Relaxed structures from a DFT study of these cases:
- tricarbonyl(trimethylenemethane)ruthenium adsorbed on a full inhibitor layer of butylamine (bound by BuNH2 → C4H10N* + ½ H2; 6.1 per nm²) on bare Cu(111)
- the reaction Ru(tmm)(CO)3 → Ru(CO)3* + tmm* (Ru(tmm)(CO)3 = tricarbonyl(trimethylenemethane)ruthenium) at a full inhibitor layer of butylamine (bound by BuNH2 → C4H10N* + ½ H2; 6.1 per nm²) on bare Cu(111)
- the reaction Ru(tmm)(CO)3 → Ru(tmm)(CO)2* + CO* (Ru(tmm)(CO)3 = tricarbonyl(trimethylenemethane)ruthenium) at a full inhibitor layer of butylamine (bound by BuNH2 → C4H10N* + ½ H2; 6.1 per nm²) on bare Cu(111)
- tricarbonyl(trimethylenemethane)ruthenium adsorbed on a full inhibitor layer of butylamine (bound by BuNH2 → C4H10N* + ½ H2; 6.1 per nm²), less one molecule per cell, on bare Cu(111)
- the reaction Ru(tmm)(CO)3 → Ru(tmm)(CO)2* + CO* (Ru(tmm)(CO)3 = tricarbonyl(trimethylenemethane)ruthenium) at a full inhibitor layer of butylamine (bound by BuNH2 → C4H10N* + ½ H2; 6.1 per nm²), less one molecule per cell, on bare Cu(111)

They can include metastable forms and reference structures, such as a clean host or a free molecule. Learned potentials proposed many of the starting structures, and made any amorphous part.

A slab (C32Cu108H80N8), relaxed in r2SCAN+rVV10 with the first 54 atoms held:
228
Lattice="13.0813 0 0 -6.5407 11.3288 0 0 0 27.5" pbc="T T F"
Cu 2.907 0 6
Cu 7.267 0 6
Cu 11.628 0 6
Cu 0.727 1.259 6
Cu 5.087 1.259 6
Cu 9.448 1.259 6
Cu -1.454 2.518 6
Cu 2.907 2.518 6
Cu 7.267 2.518 6
Cu 0.727 3.776 6
Cu 5.087 3.776 6
Cu 9.448 3.776 6
Cu -1.454 5.035 6
Cu 2.907 5.035 6
Cu 7.267 5.035 6
Cu -3.634 6.294 6
Cu 0.727 6.294 6
Cu 5.087 6.294 6
Cu -1.454 7.553 6
Cu 2.907 7.553 6
Cu 7.267 7.553 6
Cu -3.634 8.811 6
Cu 0.727 8.811 6
Cu 5.087 8.811 6
Cu -5.814 10.07 6
Cu -1.453 10.07 6
Cu 2.907 10.07 6
Cu 1.454 0 8.055
Cu 5.814 0 8.055
Cu 10.174 0 8.055
Cu -0.727 1.259 8.055
Cu 3.634 1.259 8.055
Cu 7.994 1.259 8.055
Cu 1.454 2.518 8.055
Cu 5.814 2.518 8.055
Cu 10.174 2.518 8.055
Cu -0.727 3.776 8.055
Cu 3.634 3.776 8.055
Cu 7.994 3.776 8.055
Cu -2.907 5.035 8.055
Cu 1.454 5.035 8.055
Cu 5.814 5.035 8.055
Cu -0.727 6.294 8.055
Cu 3.634 6.294 8.055
Cu 7.994 6.294 8.055
Cu -2.907 7.553 8.055
Cu 1.454 7.553 8.055
Cu 5.814 7.553 8.055
Cu -5.087 8.811 8.055
Cu -0.727 8.811 8.055
Cu 3.634 8.811 8.055
Cu -2.907 10.07 8.055
Cu 1.454 10.07 8.055
Cu 5.814 10.07 8.055
Cu 0.014 0.014 10.052
Cu 8.744 0.016 10.105
Cu 2.167 1.246 10.068
Cu 6.521 1.237 10.063
Cu 10.893 1.257 10.078
Cu 4.373 2.509 10.098
Cu 8.747 2.505 10.121
Cu 2.133 3.797 10.11
Cu 6.512 3.784 10.117
Cu -0.015 5.032 10.101
Cu 4.341 5.007 10.074
Cu 8.716 5 10.082
Cu -2.158 6.29 10.117
Cu 2.19 6.269 10.114
Cu 6.577 6.269 10.126
Cu -0.042 7.556 10.123
Cu 4.354 7.55 10.076
Cu 8.703 7.574 10.111
Cu 2.162 8.81 10.064
Cu 6.524 8.776 10.075
Cu -4.327 10.049 10.115
Cu 4.365 10.018 10.097
Cu -0.026 10.065 10.1
Cu -2.207 11.314 10.147
Cu -0.009 2.514 10.177
Cu 10.893 3.777 10.186
Cu -2.169 8.826 10.173
Cu 2.853 2.532 11.986
Cu 7.232 2.457 12.009
Cu 5.066 6.286 11.992
Cu 9.432 6.28 11.991
Cu 7.261 10.032 11.986
Cu 5.132 11.24 11.986
Cu 0.753 6.374 12.078
Cu 2.904 7.579 12.102
Cu 0.76 8.832 12.122
Cu 2.919 10.039 12.107
Cu 0.807 11.316 12.075
Cu 2.844 0.034 12.188
Cu 0.704 1.263 12.23
Cu 5.053 1.315 12.15
Cu 11.585 2.425 12.179
Cu 0.715 3.826 12.239
Cu 5.083 3.797 12.223
Cu 9.423 3.809 12.24
Cu 7.247 5.037 12.223
Cu -1.456 5.086 12.23
Cu 2.894 5.081 12.236
Cu 7.285 7.557 12.228
Cu -3.619 8.847 12.247
Cu 9.422 1.233 12.295
Cu -1.422 7.614 12.289
Cu 5.069 8.793 12.274
Cu -1.354 10.169 12.283
N 10.802 1.43 13.741
N 5.149 0.221 13.777
N 1.752 0.598 13.792
N 8.181 4.202 13.768
N 3.936 4.334 13.758
N -0.346 4.516 13.773
N -2.714 7.965 13.788
N 6.173 8.083 13.785
H 11.209 0.499 13.89
H 7.73 3.345 14.083
H -3.211 7.12 14.063
H 4.222 0.125 14.185
H 3.487 3.517 14.156
H -0.806 3.736 14.229
H 5.749 7.256 14.189
H -5.21 11.095 14.189
H 7.077 0.633 14.512
H 1.225 5.588 14.713
H -0.326 6.422 14.713
H 6.262 9.963 14.747
C 6.029 0.775 14.817
H 1.651 2.464 14.796
C 0.14 5.432 14.825
H 3.932 6.185 14.793
C 2.121 1.476 14.915
H 3.209 1.652 14.932
H 5.881 1.868 14.889
C 4.372 5.18 14.882
H 5.466 5.304 14.857
H 8.101 5.986 14.907
C 6.616 8.932 14.901
H 7.717 8.977 14.942
C 8.522 4.972 14.976
C -2.378 8.677 15.034
C 10.816 2.028 15.075
H 10.239 2.957 15.053
H 9.615 5.093 15.059
H -1.303 8.894 15.058
H -2.883 9.652 15.055
H -1.232 2.293 15.359
H 10.785 0.111 16.032
H 9.225 0.91 16.007
C 5.796 0.178 16.2
C 1.707 0.873 16.249
C 10.296 1.089 16.154
H 6.906 4.2 16.156
C 7.997 4.288 16.231
H 2.879 4.424 16.21
C 3.967 4.571 16.213
C -0.158 4.894 16.215
H -3.86 7.698 16.238
H 4.985 8.394 16.178
C 6.082 8.414 16.227
H 4.716 0.044 16.347
H 0.611 0.797 16.278
H 8.379 3.26 16.255
H 4.411 3.568 16.287
H 0.294 3.897 16.316
H -1.244 4.746 16.315
H -2.28 6.932 16.293
H 6.405 7.37 16.34
C -2.783 7.908 16.282
H -0.303 10.507 16.258
H -4.455 11.17 16.294
H 7.401 1.236 17.172
H -0.116 6.78 17.248
C 6.331 1.059 17.322
H 5.856 2.045 17.257
C 0.332 5.785 17.347
H 1.414 5.931 17.254
H 3.301 1.696 17.431
H 1.852 2.673 17.421
C 4.367 5.393 17.429
H 5.453 5.543 17.424
H 3.928 6.394 17.354
C 6.53 9.212 17.443
H 6.176 10.245 17.353
C 2.207 1.638 17.466
C 8.373 4.997 17.524
H 7.98 6.02 17.504
H 7.625 9.269 17.456
H -2.952 9.652 17.524
C 10.58 1.614 17.557
H 9.463 5.099 17.575
C -2.47 8.667 17.566
H -1.394 8.869 17.616
H 11.659 1.793 17.654
H 10.108 2.595 17.682
H 9.04 0.495 18.602
H 4.068 11.023 18.559
C 6.094 0.469 18.705
C 10.118 0.667 18.655
C 3.948 4.739 18.739
C 0.002 5.196 18.713
C 1.771 1.004 18.78
H 8.273 3.266 18.831
H 4.388 3.742 18.839
H 0.475 4.218 18.842
H 6.776 4.188 18.754
C 7.865 4.278 18.767
H 2.863 4.622 18.787
H -1.077 5.046 18.821
H -3.993 7.773 18.829
C -2.912 7.94 18.828
H 4.941 8.556 18.767
C 6.033 8.611 18.751
H 0.051 10.831 18.813
H 5.026 0.309 18.883
H 0.68 0.972 18.86
H -2.429 6.964 18.908
H 6.412 7.593 18.885
H -4.407 11.303 18.859
H 6.469 1.128 19.492
H 0.335 5.84 19.528
H 10.344 1.059 19.648
H 2.152 1.56 19.639
H 4.258 5.332 19.602
H 6.352 9.203 19.612
H 8.145 4.811 19.678
H -2.662 8.51 19.725

A slab (C39Cu108H86N8O3Ru), relaxed in r2SCAN+rVV10 with the first 54 atoms held:
245
Lattice="13.0813 0 0 -6.5407 11.3288 0 0 0 30" pbc="T T F"
Cu 2.907 0 6
Cu 7.267 0 6
Cu 11.628 0 6
Cu 0.727 1.259 6
Cu 5.087 1.259 6
Cu 9.448 1.259 6
Cu -1.454 2.518 6
Cu 2.907 2.518 6
Cu 7.267 2.518 6
Cu 0.727 3.776 6
Cu 5.087 3.776 6
Cu 9.448 3.776 6
Cu -1.454 5.035 6
Cu 2.907 5.035 6
Cu 7.267 5.035 6
Cu -3.634 6.294 6
Cu 0.727 6.294 6
Cu 5.087 6.294 6
Cu -1.454 7.553 6
Cu 2.907 7.553 6
Cu 7.267 7.553 6
Cu -3.634 8.811 6
Cu 0.727 8.811 6
Cu 5.087 8.811 6
Cu -5.814 10.07 6
Cu -1.453 10.07 6
Cu 2.907 10.07 6
Cu 1.454 0 8.056
Cu 5.814 0 8.056
Cu 10.174 0 8.056
Cu -0.727 1.259 8.056
Cu 3.634 1.259 8.056
Cu 7.994 1.259 8.056
Cu 1.454 2.518 8.056
Cu 5.814 2.518 8.056
Cu 10.174 2.518 8.056
Cu -0.727 3.776 8.056
Cu 3.634 3.776 8.056
Cu 7.994 3.776 8.056
Cu -2.907 5.035 8.056
Cu 1.454 5.035 8.056
Cu 5.814 5.035 8.056
Cu -0.727 6.294 8.056
Cu 3.634 6.294 8.056
Cu 7.994 6.294 8.056
Cu -2.907 7.553 8.056
Cu 1.454 7.553 8.056
Cu 5.814 7.553 8.056
Cu -5.087 8.811 8.056
Cu -0.727 8.811 8.056
Cu 3.634 8.811 8.056
Cu -2.907 10.07 8.056
Cu 1.454 10.07 8.056
Cu 5.814 10.07 8.056
Cu 2.163 1.236 10.066
Cu 6.508 1.241 10.064
Cu 10.897 1.24 10.069
Cu 4.362 2.517 10.075
Cu 8.739 2.506 10.092
Cu 2.143 3.808 10.114
Cu 6.518 3.793 10.087
Cu -0.008 5.035 10.095
Cu 4.351 5.033 10.081
Cu 8.724 5.009 10.081
Cu -2.147 6.293 10.123
Cu 2.203 6.288 10.099
Cu 6.577 6.269 10.106
Cu -0.026 7.564 10.134
Cu 4.328 7.562 10.14
Cu 8.703 7.576 10.104
Cu 2.171 8.791 10.123
Cu 6.492 8.77 10.096
Cu -4.339 10.041 10.13
Cu 4.339 10.018 10.101
Cu -0.021 10.065 10.121
Cu -6.529 11.321 10.053
Cu -2.227 11.31 10.145
Cu 2.199 11.32 10.122
Cu -0.005 2.517 10.155
Cu 10.892 3.772 10.151
Cu -2.172 8.823 10.168
Cu 2.84 2.509 11.979
Cu 7.226 2.486 11.988
Cu -3.626 6.289 11.996
Cu 5.117 6.317 12.014
Cu 7.229 9.978 12.012
Cu 5.138 11.198 11.983
Cu 7.291 0.04 12.068
Cu 5.01 1.303 12.125
Cu 11.583 2.414 12.131
Cu 5.125 3.767 12.15
Cu 0.745 6.359 12.073
Cu 2.787 0.004 12.227
Cu 0.685 1.268 12.182
Cu 9.441 1.288 12.176
Cu 0.744 3.839 12.24
Cu 9.425 3.811 12.215
Cu -1.455 5.048 12.206
Cu 2.989 5.012 12.243
Cu 7.267 5.025 12.208
Cu 7.293 7.533 12.177
Cu -3.601 8.83 12.245
Cu 0.746 8.854 12.158
Cu 2.942 10.041 12.199
Cu -1.394 7.617 12.308
Cu 2.956 7.562 12.343
Cu -1.389 10.195 12.273
Cu 5.104 8.788 12.923
C 2.108 6.306 13.521
N 10.727 1.518 13.709
N 4.084 4.121 13.747
N 4.959 0.393 13.83
N 1.591 0.529 13.779
N 8.191 4.168 13.752
N -0.494 4.27 13.756
N -2.639 8.021 13.806
H 11.124 0.595 13.874
N 6.557 7.746 13.95
H -0.805 3.328 13.969
C 2.12 10.662 14.048
H 4.047 0.066 14.148
H 3.54 3.343 14.104
H 7.769 3.315 14.115
H -3.098 7.165 14.112
H -5.559 11.129 14.139
O 7.967 0.26 14.29
H 6.084 6.911 14.28
H 6.451 1.649 14.623
O 1.895 5.869 14.593
Ru 2.974 9.119 14.689
H 4.462 5.924 14.78
H -0.343 6.045 14.843
H 8.02 5.96 14.848
H -1.571 9.491 14.84
C 4.725 9.811 14.82
C 5.484 1.24 14.912
C 1.933 1.405 14.917
H 2.995 1.664 14.86
H 1.382 2.353 14.862
H 10.424 3.177 14.949
H 5.728 4.705 14.932
C 4.638 4.845 14.903
C 8.558 5.011 14.905
H 9.626 5.257 14.854
H 4.842 2.117 15.04
C 10.815 2.161 15.025
C -0.647 5.016 15.013
C -2.432 8.845 15.011
H 7.468 9.348 14.959
H 0.61 7.533 15.12
H 8.351 7.858 15.067
C 7.339 8.271 15.072
H -3.286 9.525 15.159
H -1.203 2.238 15.29
H -1.713 5.075 15.273
O 5.588 10.476 15.251
H 0.226 9.302 15.395
C 0.941 8.497 15.459
H 1.123 4.296 16.012
H 10.419 0.375 16.12
H -0.327 10.972 16.138
C 5.583 0.526 16.248
C 10.181 1.429 16.198
H 9.091 1.495 16.163
H 8.698 3.35 16.247
C 8.26 4.349 16.24
C 0.064 4.424 16.227
C 4.04 4.405 16.235
H 2.868 6.64 16.159
H -1.394 7.36 16.161
C 1.659 0.737 16.258
H 4.064 3.314 16.299
H 7.179 4.201 16.322
H 2.982 4.674 16.262
C -2.253 8.022 16.277
H 5.615 8.151 16.325
H -4.417 11.071 16.259
H 0.582 0.57 16.355
H -0.334 3.427 16.422
H -3.128 7.372 16.398
C 3.041 7.665 16.429
C 6.681 7.938 16.399
C 1.964 8.597 16.444
H 4.588 0.157 16.523
H 6.754 6.855 16.551
H 1.734 10.753 16.641
C 2.416 9.917 16.703
H 7.15 1.711 17.118
H 3.84 7.86 17.133
H 4.931 6.05 17.299
C 6.13 1.399 17.369
H 3.243 1.621 17.42
H 5.547 2.323 17.437
H 1.759 2.546 17.412
C 8.778 5.123 17.446
H 9.87 5.181 17.383
H 0.458 6.192 17.398
H 8.426 6.157 17.406
H 3.269 10.042 17.357
C 2.153 1.528 17.462
H 11.812 1.838 17.522
C 10.721 1.952 17.525
H 5.739 4.528 17.539
C 4.752 4.985 17.45
C -0.137 5.275 17.477
H -1.182 5.598 17.515
C -2.079 8.87 17.534
H -1.116 9.384 17.489
H -2.841 9.659 17.546
H 7.078 9.742 17.478
H 10.54 3.03 17.603
H -4.735 8.546 17.62
C 7.26 8.67 17.598
C 6.121 0.699 18.722
H 9.067 1.205 18.729
C 10.159 1.237 18.747
C 3.985 4.788 18.748
H 3.048 5.348 18.729
H 0.194 11.123 18.705
H 10.514 0.206 18.796
C 1.752 0.886 18.784
H 8.681 3.462 18.845
H 1.218 4.185 18.787
C 0.189 4.544 18.774
C 8.377 4.508 18.782
C -2.16 8.074 18.83
H 0.665 0.797 18.864
H -0.462 3.676 18.905
H 3.742 3.733 18.911
H 7.295 4.543 18.927
H -1.354 7.341 18.896
H -3.106 7.531 18.908
C 6.664 8.191 18.916
H 5.579 8.331 18.931
H -4.369 11.209 18.877
H 5.106 0.402 18.999
H 6.856 7.125 19.072
H 6.507 1.349 19.512
H 2.101 1.473 19.637
H 8.84 5.04 19.616
H 4.562 5.135 19.609
H 0.056 5.195 19.642
H 10.464 1.732 19.672
H -2.081 8.731 19.699
H 7.08 8.734 19.767

A slab (C39Cu108H86N8O3Ru), relaxed in r2SCAN+rVV10 with the first 54 atoms held:
245
Lattice="13.0813 0 0 -6.5407 11.3288 0 0 0 30" pbc="T T F"
Cu 2.907 0 6
Cu 7.267 0 6
Cu 11.628 0 6
Cu 0.727 1.259 6
Cu 5.087 1.259 6
Cu 9.448 1.259 6
Cu -1.454 2.518 6
Cu 2.907 2.518 6
Cu 7.267 2.518 6
Cu 0.727 3.776 6
Cu 5.087 3.776 6
Cu 9.448 3.776 6
Cu -1.454 5.035 6
Cu 2.907 5.035 6
Cu 7.267 5.035 6
Cu -3.634 6.294 6
Cu 0.727 6.294 6
Cu 5.087 6.294 6
Cu -1.454 7.553 6
Cu 2.907 7.553 6
Cu 7.267 7.553 6
Cu -3.634 8.811 6
Cu 0.727 8.811 6
Cu 5.087 8.811 6
Cu -5.814 10.07 6
Cu -1.453 10.07 6
Cu 2.907 10.07 6
Cu 1.454 0 8.056
Cu 5.814 0 8.056
Cu 10.174 0 8.056
Cu -0.727 1.259 8.056
Cu 3.634 1.259 8.056
Cu 7.994 1.259 8.056
Cu 1.454 2.518 8.056
Cu 5.814 2.518 8.056
Cu 10.174 2.518 8.056
Cu -0.727 3.776 8.056
Cu 3.634 3.776 8.056
Cu 7.994 3.776 8.056
Cu -2.907 5.035 8.056
Cu 1.454 5.035 8.056
Cu 5.814 5.035 8.056
Cu -0.727 6.294 8.056
Cu 3.634 6.294 8.056
Cu 7.994 6.294 8.056
Cu -2.907 7.553 8.056
Cu 1.454 7.553 8.056
Cu 5.814 7.553 8.056
Cu -5.087 8.811 8.056
Cu -0.727 8.811 8.056
Cu 3.634 8.811 8.056
Cu -2.907 10.07 8.056
Cu 1.454 10.07 8.056
Cu 5.814 10.07 8.056
Cu 4.326 0.008 10.124
Cu 13.053 0.014 10.113
Cu 2.159 1.234 10.075
Cu 6.528 1.217 10.075
Cu 10.92 1.264 10.113
Cu 0.005 2.495 10.133
Cu 4.393 2.486 10.107
Cu 8.729 2.517 10.058
Cu 2.185 3.784 10.077
Cu 6.508 3.793 10.101
Cu 10.884 3.781 10.135
Cu -0.018 5.033 10.096
Cu 4.338 5.008 10.081
Cu 8.711 5.021 10.061
Cu -2.147 6.278 10.132
Cu 2.197 6.263 10.143
Cu 6.564 6.28 10.116
Cu -0.023 7.553 10.139
Cu 4.353 7.563 10.083
Cu 8.689 7.567 10.103
Cu -2.188 8.777 10.082
Cu 2.194 8.83 10.128
Cu 6.52 8.795 10.074
Cu -4.336 10.053 10.105
Cu 0.006 10.064 10.085
Cu 4.357 10.05 10.153
Cu 2.155 11.302 10.155
Cu 2.899 2.508 11.99
Cu 7.236 2.486 11.977
Cu 5.061 6.264 11.997
Cu 9.435 6.282 11.988
Cu -1.454 10.041 12.006
Cu 7.264 10.043 11.991
Cu 9.413 1.31 12.053
Cu 0.801 3.818 12.066
Cu 9.379 3.79 12.147
Cu 0.747 6.318 12.125
Cu 2.913 7.568 12.121
Cu 0.752 8.829 12.118
Cu 2.906 0.007 12.22
Cu 0.737 1.287 12.245
Cu 5.073 1.268 12.229
Cu -1.44 2.526 12.173
Cu 5.091 3.771 12.184
Cu 7.246 5.056 12.205
Cu 7.288 7.557 12.228
Cu -3.634 8.818 12.183
Cu 5.123 8.753 12.202
Cu 5.103 11.322 12.185
Cu 7.244 0 12.28
Cu -1.429 5.062 12.257
Cu -1.424 7.575 12.322
Cu 2.904 10.112 12.31
Cu 2.924 5.061 12.375
N -1.455 3.736 13.735
N 8.293 4.341 13.742
N 1.751 0.503 13.774
N 6.044 0.556 13.806
N 4.072 4.2 13.827
N -2.719 8.125 13.789
N 6.172 8.087 13.807
N 4.075 10.786 13.81
H 7.828 3.531 14.14
H 10.696 3.651 14.143
H -3.199 7.307 14.148
H -5.248 11.004 14.143
H 3.623 3.357 14.17
H 5.75 7.236 14.164
H 4.544 9.997 14.246
H -1.033 11.13 14.218
H 9.717 1.224 14.52
H 0.457 4.104 14.523
H 11.452 1.169 14.729
C 10.546 0.552 14.795
H 7.661 1.483 14.803
H 2.088 2.313 14.805
H 6.155 2.402 14.838
C -0.485 3.619 14.827
H 9.752 5.486 14.762
H -3.106 9.942 14.828
C 2.29 1.24 14.929
C 6.57 1.385 14.904
H 5.89 4.521 14.886
C 8.693 5.206 14.865
H 4.775 5.856 14.929
H 8.112 6.141 14.858
C 1.486 7.856 14.946
H 3.648 7.965 14.937
H 7.795 8.889 14.915
C -2.503 9.027 14.931
H -1.456 9.354 14.945
H 3.385 1.128 14.983
H -0.224 2.567 15.013
C 4.822 4.764 14.96
C 6.699 8.822 14.972
H 2.11 9.923 14.98
H 6.333 9.861 14.972
H 2.917 6.27 15.058
C 2.793 7.339 15.158
C 1.311 9.237 15.224
H 0.31 9.633 15.184
H 0.617 5.933 15.291
H -0.578 7.332 15.305
C 0.445 6.995 15.382
H -1.255 5.279 15.955
C -1.028 4.22 16.11
C 1.676 0.762 16.236
H 0.596 0.96 16.219
H 9.036 3.542 16.152
C 8.49 4.491 16.188
H -3.862 8 16.226
C 10.405 0.116 16.252
C 6.263 0.821 16.284
H -1.986 3.74 16.321
H 7.434 4.214 16.266
C 4.29 4.264 16.295
H 3.197 4.383 16.313
H 6.714 7.131 16.281
H 5.214 8.03 16.312
C 6.304 8.149 16.283
C -2.826 8.36 16.257
H -4.766 11 16.283
H 5.175 0.771 16.419
H 4.473 3.183 16.358
H -2.207 7.463 16.38
H 4.55 10.607 16.432
H 0.091 11.124 16.353
H 2.856 11.076 16.462
H 10.083 2.106 16.944
H 11.753 1.61 16.96
Ru 1.683 7.927 17.042
H 0.851 4.506 17.103
C 10.742 1.268 17.19
H 7.968 1.699 17.24
C -0.118 4.039 17.31
H 5.969 5.114 17.347
C 6.889 1.629 17.41
H 2.249 2.469 17.412
H 6.515 2.654 17.371
H 0.09 2.975 17.445
C 8.9 5.284 17.418
H -3.118 5.528 17.358
H 8.377 6.244 17.413
H -5.271 9.145 17.448
H -1.611 9.663 17.446
H -3.281 10.141 17.372
H 3.369 1.134 17.509
C 2.301 1.379 17.481
C 4.896 4.968 17.505
C 6.755 8.878 17.542
C -2.63 9.267 17.462
H 4.477 5.977 17.567
H 6.217 9.828 17.629
C 3.045 8.867 17.968
C 1.96 6.456 18.218
C 0.476 8.591 18.363
H -0.855 5.683 18.517
C -0.719 4.6 18.59
C 10.636 0.987 18.681
H 9.101 3.573 18.741
C 8.613 4.551 18.722
O 3.801 9.349 18.68
C 1.639 0.913 18.77
C 6.634 1.03 18.784
H 0.574 1.164 18.78
H 5.263 3.3 18.844
H -1.7 4.158 18.777
C 4.677 4.219 18.814
H 7.184 7.162 18.809
C 6.553 8.053 18.809
H -3.937 8.22 18.837
C -2.903 8.556 18.78
H 7.112 0.054 18.878
H 3.633 3.939 18.943
H 7.542 4.381 18.856
H -2.27 7.673 18.89
H 5.522 7.714 18.906
H -4.823 11.157 18.886
H 11.339 0.216 18.996
H 9.634 0.65 18.958
H 5.565 0.888 18.967
O 2.103 5.71 19.075
H 10.855 1.889 19.256
O -0.042 8.956 19.318
H -0.089 4.4 19.457
H 2.098 1.377 19.645
H 7.028 1.668 19.579
H 8.971 5.12 19.583
H -2.711 9.206 19.635
H 4.966 4.826 19.675
H 6.795 8.632 19.703
